Relaxed surfaces of Ta3O7Br (Cmcm)

Miller indices refer to the conventional cell with roughly a = 3.9 Å, b = 46.9 Å, c = 3.8 Å. A slab's termination, or an adsorbate's site, needn't be the most stable one. Unless it was free, the lattice is the bulk crystal's, which may come from another functional.

A (010) slab (2 Br, 14 O and 6 Ta atoms), relaxed in r2SCAN:
22
Lattice="3.8434 0 0 0 3.8552 0 0 0 35.5048" pbc="T T F"
Br 2.883 0 7.452
Ta 2.883 0 9.888
O 2.883 1.928 9.942
O 0.961 0 10.401
O 2.883 0 12.085
O 0.961 1.928 12.549
Ta 0.961 0 12.596
O 0.961 0 14.496
Ta 0.961 0 16.396
O 0.961 1.928 16.448
O 2.883 0 16.906
O 0.961 0 18.599
Ta 2.883 0 19.109
O 2.883 1.928 19.057
O 2.883 0 21.009
Ta 2.883 0 22.909
O 2.883 1.928 22.956
O 0.961 0 23.42
O 2.883 0 25.104
Ta 0.961 0 25.617
O 0.961 1.928 25.562
Br 0.961 0 28.053
